Relaxed structures: LaAgSeTe

One point defect at a time was put into LaAgSeTe: Te-on-Se antisite; Se-on-Te antisite. The perfect cell has 32 atoms. Its lattice was held, and the atoms relaxed.

LaAgSeTe (P21/c), relaxed in HSE06:
{"group": "P2_1/c", "cell": {"a": 6.846, "b": 8.015, "c": 7.891, "beta": 95.54}, "sites": [["Ag", "4e", 0.0564, 0.1743, 0.0327], ["La", "4e", 0.3392, 0.5327, 0.2164], ["Se", "4e", 0.4307, 0.2283, 0.9969], ["Te", "4e", 0.1331, 0.5925, 0.7867]]}

LaAgSeTe (P21/c), relaxed in r2SCAN+D4:
{"group": "P2_1/c", "cell": {"a": 6.827, "b": 7.999, "c": 7.872, "beta": 95.39}, "sites": [["Ag", "4e", 0.0536, 0.172, 0.0327], ["La", "4e", 0.3394, 0.5332, 0.2165], ["Se", "4e", 0.428, 0.2278, 0.9966], ["Te", "4e", 0.1332, 0.5925, 0.7875]]}

A neutral Se-on-Te antisite in LaAgSeTe (P21/c), 32-atom cell, relaxed in HSE06:
32
Lattice="-6.0565 0 -7.8748 6.8456 8.0153 0.0234 6.8456 -8.0153 0.0234" pbc="T T T"
Se 3.744 -1.844 -7.84
Se -2.184 1.82 -7.833
Se 4.689 1.823 -7.822
Ag 1.158 -1.405 -7.589
Ag 1.219 6.694 -7.523
Te -0.296 -3.275 -6.176
La 2.957 3.748 -6.153
Te -0.233 4.762 -6.205
La 2.861 -4.348 -6.147
La -1.72 -0.273 -5.633
La 5.19 -0.249 -5.61
Te 1.458 0.745 -5.596
Se 8.184 0.813 -5.58
Ag -0.007 2.619 -4.204
Ag 6.885 2.591 -4.163
Se 3.356 -2.197 -3.975
Se 3.343 5.871 -3.953
Se 4.25 -5.878 -3.914
Se 4.289 2.181 -3.89
Ag 0.755 -2.606 -3.658
Ag 7.603 -2.61 -3.651
Te -0.666 -0.743 -2.205
Te 6.164 -0.746 -2.235
La 2.555 0.247 -2.246
La 9.386 0.249 -2.19
Te 7.917 -4.761 -1.67
La 4.676 -3.758 -1.709
Te 7.921 3.254 -1.656
La 4.679 4.278 -1.679
Ag 6.517 -6.576 -0.162
Ag 6.471 1.396 -0.234
Se 2.979 -1.82 -0.019

A neutral Se-on-Te antisite in LaAgSeTe (P21/c), 32-atom cell, relaxed in PBEsol:
32
Lattice="-5.9329 0 -7.8197 6.6643 7.9042 0.0554 6.6643 -7.9042 0.0554" pbc="T T T"
Se -2.125 1.788 -7.772
Se 3.57 -1.804 -7.739
Se 4.568 1.789 -7.723
Ag 1.012 -1.401 -7.524
Ag 1.064 6.572 -7.457
La 2.779 -4.264 -6.062
Te -0.379 -3.263 -6.101
La 2.842 3.702 -6.071
Te -0.339 4.654 -6.127
La -1.726 -0.253 -5.591
La 5.014 -0.233 -5.53
Te 1.46 0.692 -5.539
Se 8.041 0.77 -5.486
Ag 6.767 2.532 -4.079
Ag 0.059 2.562 -4.139
Se 3.212 -2.171 -3.907
Se 3.196 5.776 -3.894
Se 4.165 -5.776 -3.847
Se 4.197 2.161 -3.836
Ag 0.644 -2.56 -3.628
Ag 7.309 -2.564 -3.591
Te -0.726 -0.694 -2.18
Te 5.928 -0.696 -2.179
La 2.469 0.237 -2.205
La 9.123 0.241 -2.126
La 4.554 -3.712 -1.666
Te 7.763 -4.657 -1.614
Te 7.761 3.249 -1.606
La 4.549 4.208 -1.65
Ag 6.372 1.387 -0.186
Ag 6.422 -6.482 -0.108
Se 2.857 -1.788 -0.001

A neutral Se-on-Te antisite in LaAgSeTe (P21/c), 32-atom cell, relaxed in r2SCAN:
32
Lattice="-6.0868 0 -7.9023 6.8694 8.0261 0.0316 6.8694 -8.0261 0.0316" pbc="T T T"
Se -2.189 1.824 -7.854
Se 4.71 1.825 -7.834
Ag 1.15 -1.379 -7.604
Ag 1.209 6.733 -7.537
La 2.863 -4.36 -6.156
Te -0.289 -3.264 -6.195
La 2.963 3.749 -6.16
Te -0.224 4.782 -6.226
La -1.74 -0.276 -5.654
La 5.202 -0.256 -5.621
Te 1.44 0.762 -5.605
Se 8.202 0.827 -5.581
Ag 6.913 2.621 -4.17
Ag -0.012 2.65 -4.217
Se 3.349 -2.2 -3.983
Se 3.335 5.88 -3.962
Se 4.271 -5.885 -3.916
Se 4.315 2.182 -3.894
Ag 0.749 -2.638 -3.663
Ag 7.62 -2.64 -3.651
Te -0.655 -0.758 -2.214
Te 6.199 -0.761 -2.238
La 2.562 0.251 -2.245
La 9.416 0.253 -2.18
Te 7.927 -4.781 -1.663
La 4.689 -3.76 -1.713
La 4.691 4.287 -1.682
Te 7.929 3.244 -1.647
Ag 6.545 -6.609 -0.154
Ag 6.495 1.368 -0.23
Se 2.974 -1.824 -0.017
Se 9.821 -1.848 0.044

A neutral Se-on-Te antisite in LaAgSeTe (P21/c), 32-atom cell, relaxed in r2SCAN+D4:
32
Lattice="-6.0502 0 -7.8657 6.8267 7.9987 0.0325 6.8267 -7.9987 0.0325" pbc="T T T"
Se -2.17 1.814 -7.818
Se 4.686 1.814 -7.797
Ag 1.123 -1.384 -7.574
Ag 1.181 6.7 -7.502
Te -0.304 -3.268 -6.168
Te -0.246 4.75 -6.197
La 2.853 -4.34 -6.129
La 2.942 3.733 -6.135
La -1.735 -0.274 -5.626
La 5.162 -0.256 -5.592
Te 1.448 0.743 -5.577
Se 8.177 0.807 -5.544
Ag 0.009 2.63 -4.193
Ag 6.888 2.601 -4.147
Se 3.322 -2.195 -3.963
Se 4.253 -5.858 -3.896
Se 4.294 2.179 -3.875
Se 3.307 5.854 -3.945
Ag 0.726 -2.62 -3.649
Ag 7.555 -2.623 -3.635
Te -0.669 -0.741 -2.206
Te 6.143 -0.744 -2.23
La 2.545 0.252 -2.237
La 9.354 0.255 -2.179
La 4.661 -3.746 -1.699
La 4.662 4.273 -1.672
Te 7.894 -4.751 -1.649
Te 7.896 3.249 -1.635
Ag 6.472 1.372 -0.226
Ag 6.523 -6.579 -0.143
Se 2.948 -1.814 -0.018
Se 9.754 -1.835 0.042
